Relaxed structures from a DFT study of SiH3SiH adsorbed on Si-terminated C54-TiSi2(111)

They can include metastable forms and reference structures, such as a clean host or a free molecule. Learned potentials proposed many of the starting structures, and made any amorphous part.

A slab (H4Si50Ti24), relaxed in rev-vdW-DF2 with the first 30 atoms held:
78
Lattice="11.8869 0 0 -3.2621 11.4608 0 0 0 25" pbc="T T F"
Si 0.07 2.651 6
Si 6.014 2.651 6
Si 2.945 6.471 6
Si 8.889 6.471 6
Si -0.123 10.292 6
Si 5.82 10.292 6
Si 3.042 1.896 6.934
Si 8.986 1.896 6.934
Si -0.026 5.716 6.934
Si 5.917 5.716 6.934
Si 2.849 9.536 6.934
Si 8.792 9.536 6.934
Ti 5.072 0.384 7.256
Ti 11.016 0.384 7.256
Ti 2.004 4.204 7.256
Ti 7.947 4.204 7.256
Ti -1.065 8.024 7.256
Ti 4.879 8.024 7.256
Ti -0.968 3.448 8.19
Ti 4.975 3.448 8.19
Ti 1.907 7.269 8.19
Ti 7.85 7.269 8.19
Ti -1.162 11.089 8.19
Ti 4.782 11.089 8.19
Si 1.062 1.936 8.512
Si 7.005 1.936 8.512
Si 3.937 5.757 8.512
Si 9.88 5.757 8.512
Si 0.868 9.577 8.512
Si 6.812 9.577 8.512
Si 4.004 1.213 9.452
Si 9.949 1.229 9.458
Si 0.925 5.027 9.456
Si 6.866 5.03 9.454
Si -2.14 8.848 9.46
Si 3.803 8.845 9.458
Si 2.921 3.449 9.743
Si 8.858 3.454 9.71
Si -0.145 7.273 9.726
Si 5.789 7.265 9.73
Si 2.736 11.092 9.733
Si 8.663 11.098 9.735
Si 5.893 2.691 10.537
Si 2.822 6.51 10.54
Si 8.764 6.518 10.538
Si -0.216 10.337 10.515
Si 5.697 10.344 10.539
Si -0.037 2.703 10.634
Ti 2.022 1.169 11.107
Ti 7.947 1.189 11.132
Ti -1.091 5.013 11.097
Ti 4.87 4.994 11.131
Ti 1.804 8.818 11.127
Ti 7.734 8.816 11.107
Ti 10.901 0.438 11.925
Ti 4.934 0.453 11.888
Ti 1.844 4.247 11.907
Ti 7.82 4.254 11.887
Ti -1.194 8.076 11.898
Ti 4.736 8.084 11.899
Si 9.832 2.764 12.239
Si 0.75 6.556 12.244
Si 3.785 2.736 12.304
Si 6.695 6.563 12.255
Si -2.363 10.321 12.341
Si 3.624 10.392 12.267
Si 6.133 2.625 12.892
Si 3.084 6.407 12.899
Si 9.03 6.428 12.898
Si 0.024 10.231 12.862
Si 5.964 10.244 12.895
Si 0.239 2.586 13.089
Si 0.376 0.453 14.222
H 1.8 0.552 14.686
H 9.581 0.864 15.83
Si 10.805 0.026 16.018
H 7.144 10.045 15.966
H 11.41 0.319 17.355

A slab (H4Si50Ti24), relaxed in rev-vdW-DF2 with the first 30 atoms held:
78
Lattice="11.8869 0 0 -3.2621 11.4608 0 0 0 25" pbc="T T F"
Si 0.07 2.651 6
Si 6.014 2.651 6
Si 2.945 6.471 6
Si 8.889 6.471 6
Si -0.123 10.292 6
Si 5.82 10.292 6
Si 3.042 1.896 6.934
Si 8.986 1.896 6.934
Si -0.026 5.716 6.934
Si 5.917 5.716 6.934
Si 2.849 9.536 6.934
Si 8.792 9.536 6.934
Ti 5.072 0.384 7.256
Ti 11.016 0.384 7.256
Ti 2.004 4.204 7.256
Ti 7.947 4.204 7.256
Ti -1.065 8.024 7.256
Ti 4.879 8.024 7.256
Ti -0.968 3.448 8.19
Ti 4.975 3.448 8.19
Ti 1.907 7.269 8.19
Ti 7.85 7.269 8.19
Ti -1.162 11.089 8.19
Ti 4.782 11.089 8.19
Si 1.062 1.936 8.512
Si 7.005 1.936 8.512
Si 3.937 5.757 8.512
Si 9.88 5.757 8.512
Si 0.868 9.577 8.512
Si 6.812 9.577 8.512
Si 4.018 1.216 9.448
Si 9.942 1.221 9.456
Si 0.918 5.037 9.472
Si 6.863 5.033 9.458
Si 3.808 8.844 9.451
Si -2.147 8.853 9.451
Si 8.849 3.469 9.709
Si -0.153 7.282 9.725
Si 5.8 7.275 9.731
Si 2.729 11.083 9.728
Si 8.66 11.101 9.704
Si 2.931 3.447 9.75
Si 5.896 2.705 10.546
Si 2.827 6.523 10.528
Si -0.235 10.34 10.534
Si -0.033 2.717 10.601
Si 8.77 6.516 10.552
Si 5.674 10.326 10.552
Ti 2.023 1.182 11.103
Ti 7.929 1.18 11.131
Ti 4.866 5.004 11.142
Ti 1.804 8.841 11.101
Ti 7.731 8.819 11.117
Ti -1.074 5.012 11.175
Ti 10.835 0.362 11.883
Ti 4.941 0.451 11.889
Ti 7.817 4.256 11.899
Ti -1.208 8.104 11.888
Ti 4.735 8.081 11.886
Ti 1.826 4.229 11.973
Si 9.867 2.728 12.14
Si 0.755 6.652 12.213
Si -2.301 10.374 12.185
Si 3.809 2.734 12.303
Si 6.684 6.56 12.267
Si 3.628 10.387 12.253
Si 6.153 2.608 12.906
Si 3.072 6.45 12.887
Si 9.009 6.47 12.916
Si 5.951 10.187 12.927
Si 0.025 10.262 12.898
Si 0.404 2.026 13.012
Si -0.15 4.249 13.579
H 1.452 4.519 13.826
Si -0.89 4.614 15.771
H 9.601 4.096 15.874
H -0.874 6.076 16.073
H -0.004 3.898 16.735

A slab (H4Si50Ti24), relaxed in rev-vdW-DF2 with the first 30 atoms held:
78
Lattice="11.8869 0 0 -3.2621 11.4608 0 0 0 25" pbc="T T F"
Si 0.07 2.651 6
Si 6.014 2.651 6
Si 2.945 6.471 6
Si 8.889 6.471 6
Si -0.123 10.292 6
Si 5.82 10.292 6
Si 3.042 1.896 6.934
Si 8.986 1.896 6.934
Si -0.026 5.716 6.934
Si 5.917 5.716 6.934
Si 2.849 9.536 6.934
Si 8.792 9.536 6.934
Ti 5.072 0.384 7.256
Ti 11.016 0.384 7.256
Ti 2.004 4.204 7.256
Ti 7.947 4.204 7.256
Ti -1.065 8.024 7.256
Ti 4.879 8.024 7.256
Ti -0.968 3.448 8.19
Ti 4.975 3.448 8.19
Ti 1.907 7.269 8.19
Ti 7.85 7.269 8.19
Ti -1.162 11.089 8.19
Ti 4.782 11.089 8.19
Si 1.062 1.936 8.512
Si 7.005 1.936 8.512
Si 3.937 5.757 8.512
Si 9.88 5.757 8.512
Si 0.868 9.577 8.512
Si 6.812 9.577 8.512
Si 4.003 1.214 9.452
Si 9.948 1.229 9.456
Si 0.925 5.026 9.456
Si 6.867 5.03 9.454
Si -2.14 8.848 9.464
Si 3.804 8.845 9.46
Si 2.919 3.452 9.745
Si 8.858 3.455 9.709
Si -0.146 7.272 9.725
Si 5.789 7.266 9.731
Si 2.738 11.093 9.733
Si 8.663 11.1 9.739
Si 5.896 2.693 10.536
Si 2.822 6.51 10.54
Si 8.763 6.522 10.537
Si -0.216 10.337 10.506
Si 5.703 10.349 10.535
Si -0.04 2.706 10.639
Ti 2.02 1.165 11.108
Ti 7.951 1.191 11.134
Ti -1.093 5.014 11.085
Ti 4.87 4.995 11.132
Ti 1.801 8.815 11.132
Ti 7.736 8.819 11.114
Ti 10.89 0.442 11.924
Ti 4.937 0.456 11.882
Ti 1.832 4.233 11.917
Ti 7.826 4.253 11.887
Ti -1.196 8.079 11.897
Ti 4.735 8.08 11.902
Si 9.853 2.775 12.235
Si 0.744 6.55 12.242
Si 3.791 2.74 12.287
Si 6.698 6.561 12.252
Si 3.616 10.389 12.266
Si -2.375 10.32 12.41
Si 0.018 10.232 12.847
Si 6.134 2.626 12.891
Si 3.075 6.401 12.899
Si 9.036 6.423 12.896
Si 5.953 10.241 12.89
Si 0.256 2.523 13.11
Si 0.36 0.388 14.268
H 3.288 1.653 14.937
H 11.221 0.08 15.331
Si 2.296 0.733 15.563
H -0.298 10.894 15.888
H 1.799 1.341 16.837

A slab (H4Si50Ti24), relaxed in rev-vdW-DF2 with the first 30 atoms held:
78
Lattice="11.8869 0 0 -3.2621 11.4608 0 0 0 25" pbc="T T F"
Si 0.07 2.651 6
Si 6.014 2.651 6
Si 2.945 6.471 6
Si 8.889 6.471 6
Si -0.123 10.292 6
Si 5.82 10.292 6
Si 3.042 1.896 6.934
Si 8.986 1.896 6.934
Si -0.026 5.716 6.934
Si 5.917 5.716 6.934
Si 2.849 9.536 6.934
Si 8.792 9.536 6.934
Ti 5.072 0.384 7.256
Ti 11.016 0.384 7.256
Ti 2.004 4.204 7.256
Ti 7.947 4.204 7.256
Ti -1.065 8.024 7.256
Ti 4.879 8.024 7.256
Ti -0.968 3.448 8.19
Ti 4.975 3.448 8.19
Ti 1.907 7.269 8.19
Ti 7.85 7.269 8.19
Ti -1.162 11.089 8.19
Ti 4.782 11.089 8.19
Si 1.062 1.936 8.512
Si 7.005 1.936 8.512
Si 3.937 5.757 8.512
Si 9.88 5.757 8.512
Si 0.868 9.577 8.512
Si 6.812 9.577 8.512
Si 6.858 5.042 9.45
Si 3.99 1.201 9.454
Si 9.927 1.211 9.454
Si 0.943 5.036 9.454
Si -2.145 8.845 9.45
Si 3.806 8.843 9.459
Si 2.932 3.456 9.748
Si 8.841 3.475 9.726
Si -0.147 7.269 9.725
Si 5.803 7.276 9.734
Si 2.719 11.079 9.72
Si 8.669 11.089 9.722
Si 5.889 2.713 10.514
Si 2.831 6.524 10.547
Si -0.262 10.327 10.541
Si 5.694 10.326 10.547
Si -0.015 2.697 10.552
Si 8.796 6.527 10.636
Ti 1.999 1.181 11.147
Ti 7.896 1.153 11.101
Ti -1.042 4.996 11.137
Ti 4.869 5 11.148
Ti 1.797 8.835 11.11
Ti 7.73 8.834 11.098
Ti 4.929 0.42 11.889
Ti 10.886 0.42 11.886
Ti 1.849 4.254 11.9
Ti -1.189 8.113 11.88
Ti 4.776 8.055 11.912
Ti 7.839 4.22 12.015
Si 9.783 2.67 12.068
Si 0.783 6.607 12.224
Si 6.81 6.571 12.219
Si 3.64 10.358 12.239
Si 3.804 2.742 12.276
Si -2.319 10.37 12.253
Si 6.117 2.531 12.843
Si 3.105 6.396 12.906
Si 5.975 10.249 12.912
Si 0.019 10.256 12.908
Si 0.246 2.43 12.992
Si 9.324 6.271 12.995
Si -0.751 4.563 13.728
H 7.64 3.789 13.86
Si 9.06 3.797 14.654
H 0.13 5.242 14.752
H 9.032 2.382 15.166
H 8.601 4.671 15.787

A slab (H4Si50Ti24), relaxed in rev-vdW-DF2 with the first 30 atoms held:
78
Lattice="11.8869 0 0 -3.2621 11.4608 0 0 0 25" pbc="T T F"
Si 0.07 2.651 6
Si 6.014 2.651 6
Si 2.945 6.471 6
Si 8.889 6.471 6
Si -0.123 10.292 6
Si 5.82 10.292 6
Si 3.042 1.896 6.934
Si 8.986 1.896 6.934
Si -0.026 5.716 6.934
Si 5.917 5.716 6.934
Si 2.849 9.536 6.934
Si 8.792 9.536 6.934
Ti 5.072 0.384 7.256
Ti 11.016 0.384 7.256
Ti 2.004 4.204 7.256
Ti 7.947 4.204 7.256
Ti -1.065 8.024 7.256
Ti 4.879 8.024 7.256
Ti -0.968 3.448 8.19
Ti 4.975 3.448 8.19
Ti 1.907 7.269 8.19
Ti 7.85 7.269 8.19
Ti -1.162 11.089 8.19
Ti 4.782 11.089 8.19
Si 1.062 1.936 8.512
Si 7.005 1.936 8.512
Si 3.937 5.757 8.512
Si 9.88 5.757 8.512
Si 0.868 9.577 8.512
Si 6.812 9.577 8.512
Si 3.786 8.868 9.44
Si 3.991 1.211 9.457
Si 9.937 1.21 9.458
Si 0.914 5.026 9.453
Si 6.882 5.029 9.46
Si -2.143 8.854 9.457
Si 2.912 3.452 9.728
Si 8.872 3.456 9.738
Si -0.141 7.281 9.728
Si 5.768 7.263 9.713
Si 2.723 11.106 9.735
Si 8.671 11.1 9.73
Si -0.06 2.699 10.541
Si 5.901 2.691 10.54
Si 8.804 6.532 10.52
Si -0.244 10.345 10.542
Si 5.695 10.332 10.528
Si 2.833 6.525 10.569
Ti 1.99 1.188 11.126
Ti 7.933 1.176 11.14
Ti -1.076 5.006 11.147
Ti 4.862 4.984 11.088
Ti 1.802 8.824 11.141
Ti 7.74 8.815 11.131
Ti 4.923 0.455 11.898
Ti 10.874 0.452 11.892
Ti 1.85 4.266 11.896
Ti 7.809 4.276 11.895
Ti -1.206 8.103 11.883
Ti 4.739 8.095 11.891
Si 9.746 2.747 12.267
Si 3.804 2.756 12.255
Si 0.755 6.594 12.258
Si 6.645 6.557 12.305
Si -2.336 10.395 12.268
Si 3.601 10.386 12.263
Si 0.198 2.609 12.903
Si 6.132 2.642 12.901
Si 3.049 6.345 12.934
Si 8.981 6.471 12.881
Si 0.001 10.262 12.902
Si 5.938 10.281 12.879
Si 4.995 7.027 14.239
H 5.239 5.635 14.757
H 3.767 9.499 15.772
Si 4.888 8.548 16.039
H 6.169 9.321 16.075
H 4.684 7.881 17.36
